Relaxed crystal structures

Nd2FeCo17Si8 (Fmmm), relaxed in r2SCAN:
{"group": "Fmmm", "cell": {"a": 10.835, "b": 10.948, "c": 11.665}, "sites": [["Nd", "8f", 0.25, 0.25, 0.25], ["Fe", "4a", 0, 0, 0], ["Co", "4b", 0, 0, 0.5], ["Co", "16m", 0, 0.1263, 0.3218], ["Co", "16n", 0.1258, 0, 0.181], ["Co", "16o", 0.1189, 0.3148, 0], ["Co", "16o", 0.1829, 0.1174, 0], ["Si", "16m", 0, 0.1709, 0.1285], ["Si", "16n", 0.169, 0, 0.3759]]}

NdCo9Si2 (I41/amd), relaxed in r2SCAN:
{"group": "I4_1/amd", "origin": 2, "cell": {"a": 9.572, "c": 6.537}, "sites": [["Nd", "4a", 0, 0.75, 0.125], ["Co", "4b", 0, 0.25, 0.375], ["Co", "32i", 0.1226, 0.0416, 0.1935], ["Si", "8d", 0, 0, 0.5]]}

VMnCo4Si2 (R-3m), relaxed in r2SCAN:
{"group": "R-3m", "cell": {"a": 3.973, "c": 19.433}, "sites": [["V", "3a", 0, 0, 0], ["Mn", "3b", 0, 0, 0.5], ["Co", "6c", 0, 0, 0.1239], ["Co", "6c", 0, 0, 0.3742], ["Si", "6c", 0, 0, 0.2491]]}
